Relaxed structures from a DFT study of interstitial H near the interface of amorphous HfO2 on amorphous Al2O3

They can include metastable forms and reference structures, such as a clean host or a free molecule. Learned potentials proposed many of the starting structures, and made any amorphous part.

A periodic cell (Al52HHf40O158, charge -2, net moment 1 μB), relaxed in r2SCAN:
251
Lattice="11 0 0 0 11 0 0 0 23.3476" pbc="T T T"
Al 7.801 5.738 0.021
Al 3.393 7.178 0.018
O 0.779 4.541 0.146
Hf 0.066 6.582 0.31
Hf 4.692 2.282 0.439
O 2.445 0.17 0.505
O 9.688 3.079 0.505
O 3.785 5.464 0.529
O 7.13 7.277 0.606
Hf 8.164 1.865 0.826
Hf 4.538 10.013 1
O 1.766 7.75 1.095
Hf 8.073 8.949 1.113
O 9.994 8.161 1.21
O 4.45 7.811 1.386
O 8.572 0.001 1.473
O 7.472 4.985 1.614
O 1.016 1.95 1.687
O 6.321 9.819 1.842
Hf 5.339 5.82 1.907
O 4.404 1.134 1.994
O 5.042 3.752 1.952
O 10.173 5.582 2.013
Hf 0.072 3.752 2.172
O 7.029 1.776 2.595
O 0.923 9.959 2.556
O 3.482 9.947 2.687
Hf 2.287 0.662 2.765
O 1.635 4.442 3.048
Hf 2.853 8.037 3.052
Hf 10.684 8.511 3.149
O 8.443 9.085 3.199
O 3.858 6.293 3.333
Hf 8.456 5.262 3.359
Hf 7.355 10.919 3.401
O 9.537 3.447 3.535
O 6.59 6.461 3.51
O 1.115 7.231 3.646
Hf 5.264 2.619 3.655
O 3.474 1.809 4.127
O 9.404 6.985 4.158
O 7.09 3.965 4.359
O 8.961 0.571 4.481
O 1.228 0.942 4.477
O 4.508 4.235 4.598
Hf 2.601 5.16 4.615
Hf 7.46 7.933 4.733
O 6.357 9.75 4.762
O 3.183 8.518 4.96
O 6.435 1.532 5.101
Hf 8.373 2.508 5.091
O 10.732 9.167 5.057
Hf 10.754 0.133 5.501
O 1.891 3.515 5.558
Hf 5.709 5.547 5.655
O 7.741 6.043 5.757
O 5.741 7.574 5.858
O 1.302 6.056 6.025
Hf 10.52 7.168 6.035
Hf 4.614 9.263 6.031
O 4.16 0.245 6.061
Hf 2.618 1.629 6.085
O 10.027 5.019 6.056
O 10.254 2.075 6.229
O 8.564 8.558 6.247
O 3.794 5.86 6.468
O 1.409 0.022 6.823
O 8.055 3.176 6.935
O 4.346 2.821 6.979
Hf 0.601 4.099 7.003
Hf 5.623 1.22 7.178
O 0.91 8.215 7.308
O 7.692 0.822 7.383
O 9.881 10.604 7.431
O 6.259 5.024 7.54
Hf 8.422 5.094 7.477
Hf 7.904 9.823 7.56
Hf 2.517 6.951 7.656
O 5.853 10.107 7.69
O 1.632 2.44 7.81
O 9.681 6.825 7.83
O 3.687 8.679 7.853
Hf 9.356 1.747 8.137
O 10.06 3.784 8.42
O 1.501 5.301 8.379
Hf 0.632 9.941 8.351
O 3.847 0.765 8.634
Hf 4.858 4.028 8.622
O 5.972 2.347 8.912
O 8.214 8.894 9.219
O 0.041 0.907 9.334
O 4.095 5.913 9.308
Hf 4.287 9.917 9.429
O 8.361 5.467 9.532
Hf 2.205 1.66 9.593
O 3.168 3.525 9.694
O 2.106 10.326 9.749
Hf 9.421 7.284 9.82
O 2.121 7.302 9.898
O 10.926 8.726 9.9
O 8.723 2.246 9.984
O 5.774 8.468 10.048
Hf 2.145 5.243 10.29
O 5.893 10.944 10.38
Hf 9.575 4.027 10.513
O 0.768 3.776 10.55
O 5.635 3.991 10.774
Hf 5.663 1.884 10.876
Hf 4.574 7.123 10.87
O 10.549 6.031 10.997
Hf 7.363 9.652 10.992
Hf 10.13 0.752 11.225
O 3.766 1.486 11.221
O 3.599 8.914 11.219
Hf 1.491 8.865 11.311
O 8.442 7.894 11.501
O 1.298 1.427 11.56
O 8.182 0.336 11.865
O 3.199 5.958 12.001
O 6.17 6.49 12.019
O 10.131 2.635 12.064
O 8.264 4.451 12.062
Al 6.528 4.738 12.059
O 10.958 10.099 12.117
Al 0.838 3.124 12.202
Al 2.755 1.208 12.686
O 6.461 2.15 12.727
Al 10.741 6.258 12.752
O 1.112 7.435 12.828
Al 7.504 7.367 12.943
O 6.862 9.122 12.955
O 0.597 4.732 13.096
O 2.128 10.471 13.206
O 2.236 2.903 13.333
Al 8.137 1.374 13.358
O 4.252 0.656 13.642
O 9.079 6.351 13.571
Al 2.736 6.626 13.613
O 9.808 0.718 13.75
O 6.589 4.61 13.862
Al 0.338 10.683 13.861
Al 8.379 4.569 13.968
O 3.539 8.209 13.992
Al 5.619 1.57 14.193
Al 3.576 10.03 14.245
O 8.66 2.842 14.313
O 7.014 0.513 14.548
O 4.373 5.885 14.479
Al 1.522 4.075 14.648
Al 6.849 9.74 14.62
O 6.764 7.317 14.716
O 0.881 1.209 14.888
Al 10.239 2.118 14.931
Al 4.911 7.554 14.999
Al 5.388 4.63 15.125
O 1.943 5.83 15.05
O 10.851 9.638 15.209
O 5.196 9.511 15.272
O 5.216 2.825 15.393
O 10.855 3.805 15.366
O 8.241 9.193 15.581
O 8.434 5.212 15.791
O 3.077 10.8 15.773
Al 8.225 7.311 15.853
Al 2.214 1.344 16.029
O 2.417 3.202 15.972
O 9.994 7.083 16.206
Al 9.341 10.432 16.319
O 9.682 1.23 16.351
Al 10.253 5.181 16.431
Al 0.065 8.464 16.506
O 4.338 7.378 16.667
Al 2.264 6.248 16.788
O 5.868 4.909 16.87
Al 4.365 10.293 16.988
O 1.644 7.918 17.125
Al 5.511 2.4 17.153
O 5.296 0.731 17.304
Al 7.65 4.653 17.317
O 7.253 2.848 17.358
O 0.727 5.507 17.356
O 7.391 7.192 17.466
Al 8.528 1.661 17.57
O 10.339 9.712 17.62
O 8.021 10.987 17.578
O 2.52 1.555 17.735
Al 2.547 3.392 17.769
Al 5.646 7.631 17.792
O 9.588 4.361 17.919
O 3.208 5.183 17.866
O 5.568 9.347 18.032
O 2.974 10.062 18.189
O 4.422 3.178 18.404
Al 4.916 4.991 18.442
Al 2.132 8.647 18.673
Al 6.924 10.251 18.697
O 1.178 3.547 18.944
Al 0.167 5.062 19.038
O 9.16 2.06 19.136
O 7.629 5.134 19.051
Al 2.721 0.507 19.243
O 5.342 6.593 19.152
Al 8.059 6.977 19.233
Al 10.709 10.371 19.242
O 0.877 0.637 19.498
O 9.781 6.798 19.459
O 7.776 8.888 19.486
Al 8.836 3.853 19.582
O 0.644 8.925 19.586
O 3.086 7.945 19.947
O 1.17 6.246 19.965
O 6.767 0.458 20.061
Al 1.016 2.294 20.19
O 2.768 1.998 20.28
O 5.372 4.449 20.259
Al 3.995 3.219 20.392
Al 0.023 7.522 20.437
Al 8.307 1.301 20.54
O 10.279 4.246 20.547
O 3.895 10.684 20.465
O 9.518 10.819 20.451
Al 2.741 6.331 20.794
O 7.858 3.06 20.855
O 7.316 7.004 20.946
Al 5.781 6.103 20.958
O 3.005 4.543 21.126
Al 4.05 8.94 21.097
Al 5.362 0.329 21.242
Al 7.336 8.735 21.194
O 5.104 2.252 21.403
O 5.751 9.396 21.45
H 1.613 10.022 21.552
Al 6.41 3.507 21.65
O 4.38 6.954 21.69
O 0.488 2.415 21.901
O 0.025 8.051 22.142
Al 9.544 10.687 22.212
O 8.437 1.04 22.319
Al 10.4 3.901 22.362
O 6.463 5.124 22.377
O 1.992 6.398 22.435
O 8.421 9.331 22.46
O 9.466 5.56 22.742
O 3.358 8.974 22.79
Al 2.528 4.586 22.903
O 5.228 0.393 23.026
O 10.989 0.037 23.106
O 2.837 2.818 23.224
Al 1.33 1.543 23.298
O 6.62 2.763 23.309
Hf 1.317 9.528 23.279

A periodic cell (Al52HHf40O158, charge +1), relaxed in r2SCAN:
251
Lattice="11 0 0 0 11 0 0 0 23.3476" pbc="T T T"
Al 3.314 7.151 0.013
O 0.769 4.494 0.151
Hf 0.056 6.538 0.25
Hf 1.177 9.476 0.358
O 2.388 0.153 0.54
Hf 4.68 2.304 0.456
O 9.673 3.058 0.548
O 3.765 5.429 0.504
O 7.155 7.242 0.62
Hf 8.146 1.845 0.821
Hf 4.511 9.998 0.975
O 10.075 8.239 1.143
Hf 8.069 8.938 1.092
O 1.754 7.582 1.152
O 4.43 7.819 1.313
O 8.598 10.989 1.456
O 7.476 4.939 1.586
O 0.986 1.938 1.718
O 6.317 9.832 1.774
Hf 5.347 5.812 1.859
O 4.39 1.135 1.995
O 5.049 3.746 1.961
O 10.181 5.639 1.995
Hf 0.07 3.772 2.184
O 0.895 9.836 2.366
O 7.028 1.752 2.6
O 3.444 9.925 2.657
Hf 2.346 0.706 2.778
O 1.645 4.416 3.052
Hf 2.885 7.99 3.071
Hf 10.65 8.325 3.16
O 8.435 9.031 3.164
Hf 8.412 5.252 3.344
O 3.893 6.27 3.309
Hf 7.376 10.891 3.381
O 6.591 6.454 3.477
O 9.543 3.484 3.554
Hf 5.284 2.628 3.68
O 1.168 7.17 3.69
O 3.476 1.821 4.137
O 9.407 6.948 4.178
O 7.077 3.951 4.341
O 8.96 0.555 4.48
O 1.254 0.846 4.455
O 4.501 4.227 4.612
Hf 2.596 5.159 4.621
Hf 7.444 7.923 4.731
O 6.331 9.736 4.702
O 3.193 8.508 4.957
O 10.76 9.148 4.981
O 6.45 1.535 5.139
Hf 8.384 2.501 5.07
Hf 10.756 0.098 5.495
O 1.892 3.508 5.57
Hf 5.7 5.543 5.657
O 7.732 6.034 5.745
O 5.741 7.574 5.858
O 1.308 6.051 6.046
Hf 4.62 9.272 6.019
O 4.166 0.252 6.07
Hf 2.62 1.623 6.11
O 10.037 5.082 6.136
Hf 10.506 7.175 6.096
O 10.271 2.076 6.189
O 8.559 8.605 6.213
O 3.795 5.859 6.467
O 1.407 0.014 6.835
O 8.079 3.168 6.918
O 4.335 2.807 6.991
Hf 0.621 4.122 7.017
Hf 5.64 1.225 7.187
O 0.895 8.202 7.32
O 9.893 10.612 7.413
O 7.719 0.81 7.497
O 6.262 5.009 7.533
Hf 8.407 5.105 7.495
Hf 7.913 9.822 7.591
Hf 2.533 6.951 7.66
O 5.871 10.102 7.675
O 1.591 2.424 7.835
O 3.685 8.69 7.837
O 9.563 6.929 7.861
Hf 9.41 1.789 8.094
O 10.052 3.799 8.421
O 1.482 5.327 8.402
Hf 0.637 9.931 8.368
O 3.854 0.775 8.644
Hf 4.863 4.022 8.625
O 5.989 2.347 8.921
O 4.105 5.895 9.294
O 10.981 0.815 9.37
O 8.389 9.244 9.384
Hf 4.276 9.919 9.416
O 8.364 5.475 9.546
Hf 2.211 1.65 9.607
O 3.167 3.512 9.686
O 2.117 10.336 9.749
O 2.204 7.308 9.918
Hf 9.418 7.328 9.872
O 10.978 8.682 9.922
O 8.836 2.176 9.998
O 5.794 8.447 10.009
Hf 2.167 5.234 10.293
O 5.855 10.94 10.407
Hf 9.572 4.046 10.52
O 0.763 3.792 10.555
O 5.614 3.983 10.783
Hf 5.617 1.889 10.875
Hf 4.544 7.123 10.857
O 10.52 6.049 11.01
Hf 7.24 9.601 11.072
O 3.729 1.492 11.233
O 3.635 8.941 11.226
Hf 10.189 0.83 11.29
Hf 1.519 8.88 11.339
O 8.367 7.863 11.504
O 1.287 1.446 11.579
O 8.244 0.265 11.778
O 3.207 5.952 12.003
O 6.135 6.484 12.03
O 10.156 2.681 12.117
O 8.247 4.431 12.055
Al 6.512 4.74 12.055
O 10.985 10.113 12.107
Al 0.863 3.168 12.217
Al 2.751 1.213 12.715
O 6.483 2.085 12.701
Al 10.738 6.272 12.768
O 1.113 7.447 12.828
Al 7.474 7.321 12.978
O 6.816 9.086 13.007
O 0.626 4.766 13.097
O 2.134 10.467 13.222
Al 8.132 1.33 13.331
O 2.246 2.914 13.345
O 4.261 0.648 13.642
O 9.064 6.332 13.576
Al 2.735 6.625 13.608
O 9.824 0.719 13.7
O 6.578 4.579 13.856
Al 0.346 10.668 13.867
Al 8.369 4.533 13.968
O 3.543 8.205 14
Al 5.636 1.55 14.191
O 8.638 2.804 14.309
Al 3.583 10.029 14.26
O 7.027 0.477 14.538
O 4.37 5.863 14.488
Al 1.527 4.097 14.65
O 6.747 7.288 14.746
Al 6.832 9.714 14.667
O 0.877 1.203 14.887
Al 10.233 2.112 14.911
O 1.949 5.849 15.048
Al 4.895 7.529 15.01
Al 5.379 4.601 15.121
O 10.827 9.636 15.212
O 10.851 3.801 15.35
O 5.18 9.505 15.315
O 5.238 2.789 15.414
O 8.228 9.174 15.615
O 8.435 5.183 15.806
O 3.091 10.838 15.784
Al 8.212 7.297 15.874
Al 2.202 1.361 16.032
O 2.428 3.205 15.96
O 9.982 7.068 16.214
O 9.683 1.215 16.337
Al 9.335 10.416 16.333
Al 10.265 5.179 16.419
Al 0.053 8.448 16.494
O 4.294 7.343 16.679
Al 2.32 6.291 16.769
O 5.851 4.87 16.88
Al 4.352 10.32 17.001
O 1.625 7.931 17.14
Al 5.531 2.403 17.182
Al 7.631 4.673 17.325
O 0.768 5.507 17.315
O 5.316 0.732 17.394
O 7.275 2.856 17.413
O 7.356 7.17 17.472
Al 8.553 1.659 17.572
O 10.342 9.687 17.633
O 8.027 10.992 17.597
Al 2.54 3.439 17.73
O 2.495 1.588 17.76
Al 5.615 7.64 17.799
O 3.214 5.193 17.867
O 9.654 4.383 17.958
O 5.511 9.348 18.039
O 2.935 10.082 18.192
O 4.387 3.176 18.44
Al 4.913 5.021 18.434
Al 2.102 8.659 18.675
Al 6.863 10.284 18.67
O 1.231 3.563 18.941
Al 0.2 5.074 18.978
O 9.21 2.046 19.148
O 7.656 5.146 19.057
Al 2.607 0.508 19.2
O 5.321 6.61 19.165
Al 10.667 10.382 19.233
Al 8.027 6.998 19.253
O 0.804 0.697 19.532
O 9.749 6.85 19.516
O 7.677 8.895 19.474
Al 8.845 3.851 19.57
O 0.679 9.012 19.684
O 1.138 6.268 19.943
O 3.059 7.948 19.939
O 6.716 0.455 20.076
Al 0.69 2.409 20.163
O 5.394 4.476 20.241
Al 4.02 3.295 20.316
O 2.671 2.034 20.374
O 9.452 10.789 20.417
Al 8.275 1.289 20.533
O 10.369 4.069 20.529
Al 0.017 7.562 20.461
O 3.715 10.736 20.548
O 7.839 3.057 20.823
Al 2.709 6.332 20.774
Al 5.744 6.125 20.98
O 7.273 7.02 20.974
O 3.007 4.548 21.091
Al 3.954 8.928 21.137
Al 5.293 0.327 21.23
H 2.847 1.659 21.25
Al 7.249 8.758 21.179
O 5.04 2.263 21.346
O 5.646 9.418 21.456
Al 6.388 3.501 21.626
O 4.329 6.982 21.708
O 0.451 2.358 21.945
O 0.067 8.076 22.169
Al 9.517 10.646 22.17
O 8.469 1.045 22.308
Al 10.383 3.843 22.403
O 6.419 5.112 22.388
O 1.944 6.337 22.412
O 8.359 9.33 22.436
O 9.455 5.495 22.688
O 3.113 8.974 22.772
Al 2.511 4.554 22.878
O 0.049 10.948 22.937
O 5.134 0.413 23.005
O 2.814 2.759 23.164
Al 1.265 1.507 23.343
O 6.598 2.72 23.264
Al 7.795 5.706 23.343

A periodic cell (Al52HHf40O158, charge +1), relaxed in r2SCAN:
251
Lattice="11 0 0 0 11 0 0 0 23.3476" pbc="T T T"
O 0.796 4.526 0.098
Hf -0.001 6.586 0.173
Hf 4.818 2.314 0.46
O 9.777 2.974 0.547
Hf 1.325 9.679 0.511
O 3.777 5.571 0.563
O 7.002 7.214 0.648
Hf 8.213 1.784 0.778
Hf 4.661 10.032 0.904
O 1.621 7.724 1.143
O 9.89 8.042 1.225
Hf 8.03 8.89 1.155
O 4.429 7.882 1.342
O 8.521 10.93 1.484
O 1.258 1.893 1.607
O 7.478 4.963 1.594
O 4.308 1.002 1.853
Hf 5.401 5.886 1.863
O 5.085 3.755 1.959
O 10.217 5.556 2.034
O 6.27 9.765 1.984
O 2.948 9.991 1.972
Hf 0.096 3.769 2.149
O 0.601 10.004 2.399
O 6.979 1.742 2.537
Hf 2.413 0.819 2.893
Hf 2.922 8.041 2.959
O 1.678 4.391 3.053
Hf 10.675 8.347 3.146
O 8.47 9.065 3.227
Hf 8.479 5.262 3.301
O 3.927 6.359 3.343
Hf 7.429 10.946 3.434
O 9.594 3.455 3.528
O 6.657 6.49 3.488
Hf 5.416 2.759 3.738
O 1.288 7.227 3.723
O 3.621 1.869 4.13
O 9.435 6.948 4.189
O 7.159 3.99 4.349
O 9.04 0.627 4.479
O 1.314 0.985 4.525
O 3.406 9.135 4.504
O 4.541 4.322 4.63
Hf 2.582 5.236 4.603
Hf 7.477 7.956 4.753
O 6.495 9.842 4.887
O 10.79 9.153 4.995
O 6.547 1.593 5.141
Hf 8.483 2.561 5.115
Hf 10.814 0.102 5.499
O 1.963 3.566 5.602
Hf 5.675 5.641 5.706
O 7.696 6.128 5.848
O 5.691 7.661 5.774
O 1.248 6.05 6.049
Hf 4.65 9.389 6.001
O 4.234 0.366 6.102
O 9.976 5.038 6.106
Hf 10.467 7.182 6.106
Hf 2.672 1.701 6.19
O 10.316 2.122 6.226
O 8.626 8.572 6.255
O 3.744 6.046 6.39
O 1.447 0.031 6.846
O 4.382 2.873 7.033
O 8.057 3.176 6.967
Hf 0.598 4.135 6.998
Hf 5.707 1.295 7.212
O 0.887 8.222 7.313
O 9.915 10.632 7.384
O 7.757 0.826 7.525
Hf 8.38 5.114 7.523
O 6.215 5.054 7.566
Hf 7.915 9.84 7.559
Hf 2.488 6.978 7.703
O 5.872 10.155 7.693
O 3.645 8.752 7.75
O 1.596 2.449 7.851
O 9.609 6.874 7.89
Hf 9.443 1.801 8.125
O 10.054 3.817 8.439
O 1.476 5.321 8.402
Hf 0.64 9.952 8.378
O 3.843 0.82 8.662
Hf 4.891 4.032 8.716
O 6.022 2.346 8.974
O 4.094 5.91 9.295
O 8.373 9.242 9.348
O 10.978 0.818 9.381
Hf 4.258 9.939 9.391
Hf 2.196 1.674 9.643
O 8.343 5.482 9.568
O 3.162 3.53 9.706
O 2.116 10.356 9.751
O 2.201 7.328 9.901
Hf 9.426 7.335 9.876
O 10.977 8.694 9.92
O 8.854 2.181 10.018
O 5.77 8.451 9.973
Hf 2.144 5.24 10.301
O 5.812 10.931 10.426
Hf 9.569 4.057 10.535
O 0.769 3.767 10.554
O 5.589 3.975 10.812
Hf 5.593 1.867 10.916
Hf 4.527 7.144 10.861
O 10.531 6.044 11.003
Hf 7.221 9.597 11.052
O 3.627 8.959 11.215
Hf 10.162 0.849 11.317
O 3.699 1.501 11.26
Hf 1.51 8.902 11.363
O 8.361 7.872 11.49
O 1.264 1.439 11.602
O 8.207 0.27 11.761
O 3.19 5.96 11.991
O 6.126 6.494 12.012
O 10.154 2.706 12.138
O 8.223 4.418 12.051
Al 6.494 4.753 12.063
O 10.957 10.109 12.096
Al 0.862 3.174 12.231
Al 2.72 1.202 12.742
O 6.444 2.058 12.728
Al 10.731 6.273 12.771
O 1.098 7.454 12.822
Al 7.467 7.324 12.967
O 6.801 9.086 12.984
O 0.646 4.782 13.085
O 2.109 10.428 13.199
Al 8.087 1.303 13.344
O 2.238 2.911 13.357
O 9.049 6.325 13.549
Al 2.72 6.598 13.615
O 4.216 0.626 13.669
O 9.798 0.71 13.668
O 6.555 4.578 13.848
Al 0.32 10.647 13.861
Al 8.345 4.515 13.964
O 3.523 8.181 13.984
Al 5.599 1.515 14.221
O 8.601 2.781 14.303
Al 3.548 9.995 14.266
O 6.998 0.443 14.542
O 4.347 5.848 14.471
Al 1.516 4.08 14.667
O 6.726 7.29 14.722
Al 6.808 9.677 14.665
O 0.858 1.18 14.856
Al 10.205 2.096 14.892
Al 4.871 7.512 15.008
Al 5.354 4.587 15.116
O 1.93 5.832 15.061
O 10.806 9.61 15.197
O 10.819 3.788 15.307
O 5.152 9.477 15.304
O 5.197 2.786 15.391
O 8.214 9.144 15.599
O 8.399 5.175 15.771
O 3.021 10.762 15.792
Al 8.189 7.267 15.861
Al 2.168 1.32 16.033
O 2.387 3.176 15.976
O 9.964 7.045 16.174
O 9.65 1.179 16.305
Al 9.319 10.38 16.326
Al 10.226 5.153 16.399
Al 0.038 8.418 16.481
O 4.28 7.329 16.675
Al 2.264 6.247 16.797
O 5.834 4.852 16.864
Al 4.326 10.281 16.999
O 1.611 7.912 17.141
Al 5.487 2.381 17.157
O 5.265 0.712 17.298
Al 7.623 4.602 17.296
O 0.707 5.481 17.313
O 7.237 2.801 17.361
Al 8.518 1.617 17.549
O 7.33 7.145 17.453
O 10.342 9.663 17.62
O 8.013 10.939 17.585
O 2.444 1.541 17.747
Al 2.513 3.384 17.763
Al 5.594 7.604 17.797
O 9.565 4.307 17.885
O 3.18 5.162 17.883
O 5.516 9.322 18.043
O 2.965 10.074 18.247
O 4.381 3.143 18.413
Al 4.891 4.956 18.432
Al 2.087 8.659 18.672
Al 6.9 10.2 18.685
O 1.134 3.54 18.915
Al 0.114 5.046 18.98
O 7.599 5.076 19.032
O 9.168 2.001 19.121
Al 2.654 0.53 19.248
O 5.311 6.561 19.161
Al 7.999 6.908 19.209
Al 10.672 10.342 19.232
O 9.738 6.741 19.317
Al 8.815 3.797 19.548
O 7.682 8.802 19.487
O 0.829 0.612 19.568
O 0.646 8.944 19.677
O 1.12 6.229 19.911
O 3.058 7.935 19.919
O 6.719 0.422 20.043
Al 0.938 2.312 20.156
O 5.362 4.412 20.248
O 2.706 2.02 20.303
Al 10.929 7.469 20.339
Al 3.957 3.224 20.398
O 9.407 10.704 20.378
Al 8.289 1.242 20.514
O 10.25 4.205 20.526
O 3.732 10.704 20.631
Al 2.672 6.343 20.736
O 7.837 3.001 20.823
Al 5.717 6.071 20.956
O 7.289 6.917 20.975
O 3.001 4.596 21.111
Al 3.991 8.89 21.106
Al 5.344 0.314 21.222
Al 7.239 8.653 21.186
O 5.06 2.241 21.433
O 5.67 9.378 21.435
Al 6.396 3.485 21.603
O 4.357 7.004 21.69
O 0.48 2.434 21.89
O 10.72 7.821 22.025
H 2.786 0.187 22.092
Al 9.458 10.492 22.122
O 8.502 0.971 22.291
Al 10.356 3.87 22.348
O 6.345 5.08 22.401
O 1.973 6.463 22.412
O 8.249 9.261 22.492
O 9.384 5.42 22.771
O 3.203 9.014 22.766
Al 2.565 4.72 22.893
O 2.43 0.392 22.995
O 5.407 0.392 23.008
O 10.922 10.6 22.95
Al 1.575 1.935 23.187
O 3.007 3.009 23.225
O 6.71 2.754 23.27
Al 7.729 5.703 23.324
Al 3.377 7.242 23.314
